Relaxed crystal structures

CsPbCl3 (R-3c), relaxed in r2SCAN+rVV10:
{"group": "R-3c", "cell": {"a": 8.032, "c": 18.694}, "sites": [["Cs", "6a", 0, 0, 0.25], ["Pb", "6b", 0, 0, 0], ["Cl", "18e", 0.4348, 0, 0.25]]}

Li2PbCl6 (R3), relaxed in r2SCAN+rVV10:
{"group": "R3", "cell": {"a": 6.344, "c": 17.497}, "sites": [["Pb", "3a", 0, 0, 0], ["Li", "3a", 0, 0, 0.3231], ["Li", "3a", 0, 0, 0.5139], ["Cl", "9b", 0.3277, -0.0165, 0.0781], ["Cl", "9b", 0.6697, -0.0111, 0.9123]]}

Ag2PbHgCl6 (R3), relaxed in r2SCAN+rVV10:
{"group": "R3", "cell": {"a": 6.919, "c": 18.596}, "sites": [["Pb", "3a", 0, 0, 0], ["Hg", "3a", 0, 0, 0.4976], ["Ag", "3a", 0, 0, 0.2958], ["Ag", "3a", 0, 0, 0.8021], ["Cl", "9b", 0.024, 0.3784, 0.0673], ["Cl", "9b", 0.6566, 0.987, 0.5628]]}

Ag2PbHgCl6 (R-3), no spin, relaxed in r2SCAN+rVV10:
{"group": "R-3", "cell": {"a": 6.98, "c": 18.605}, "sites": [["Pb", "3a", 0, 0, 0], ["Hg", "3b", 0, 0, 0.5], ["Ag", "6c", 0, 0, 0.3118], ["Cl", "18f", 0.0202, 0.3578, 0.0828]]}

PbV2Cl6 (R3), relaxed in r2SCAN+rVV10:
{"group": "R3", "cell": {"a": 6.74, "c": 16.728}, "sites": [["V", "3a", 0, 0, 0.003], ["V", "3a", 0, 0, 0.5011], ["Pb", "3a", 0, 0, 0.2884], ["Cl", "9b", 0.4143, 0.0054, 0.2482], ["Cl", "9b", 0.611, 0.0078, 0.7476]]}

PbHg2I3Cl3 (R3), relaxed in r2SCAN+rVV10:
{"group": "R3", "cell": {"a": 7.268, "c": 18.978}, "sites": [["Hg", "3a", 0, 0, 0.01], ["Hg", "3a", 0, 0, 0.5112], ["Pb", "3a", 0, 0, 0.294], ["Cl", "9b", 0.3845, 0.0144, 0.243], ["I", "9b", 0.6885, 0.0179, 0.7434]]}

PbNi2I3Cl3 (P3), relaxed in r2SCAN+rVV10:
{"group": "P3", "cell": {"a": 7.029, "c": 6.203}, "sites": [["Ni", "1a", 0, 0, 0.235], ["Ni", "1a", 0, 0, 0.7489], ["Pb", "1c", "2/3", "1/3", 0.169], ["Cl", "3d", 0.2542, 0.9753, -0.0108], ["I", "3d", 0.3118, 0.3208, 0.4939]]}

PbHg2Br3Cl3 (R3), relaxed in r2SCAN+rVV10:
{"group": "R3", "cell": {"a": 7.022, "c": 18.533}, "sites": [["Hg", "3a", 0, 0, 0.006], ["Hg", "3a", 0, 0, 0.5035], ["Pb", "3a", 0, 0, 0.294], ["Cl", "9b", 0.3906, 0.0205, 0.2368], ["Br", "9b", 0.674, 0.0176, 0.7381]]}

PbCd2I3Cl3 (R3), relaxed in r2SCAN+rVV10:
{"group": "R3", "cell": {"a": 7.47, "c": 19.439}, "sites": [["Cd", "3a", 0, 0, 0.013], ["Cd", "3a", 0, 0, 0.4946], ["Pb", "3a", 0, 0, 0.3086], ["I", "9b", 0.3847, 0.0223, 0.2357], ["Cl", "9b", 0.5993, 0.0096, 0.7415]]}

PbHg2Br3Cl3 (R3), relaxed in r2SCAN+rVV10:
{"group": "R3", "cell": {"a": 7.06, "c": 18.113}, "sites": [["Hg", "3a", 0, 0, 0.0009], ["Hg", "3a", 0, 0, 0.6747], ["Pb", "3a", 0, 0, 0.3634], ["Br", "9b", 0.3266, -0.0055, 0.2554], ["Cl", "9b", 0.6625, -0.0467, 0.7587]]}
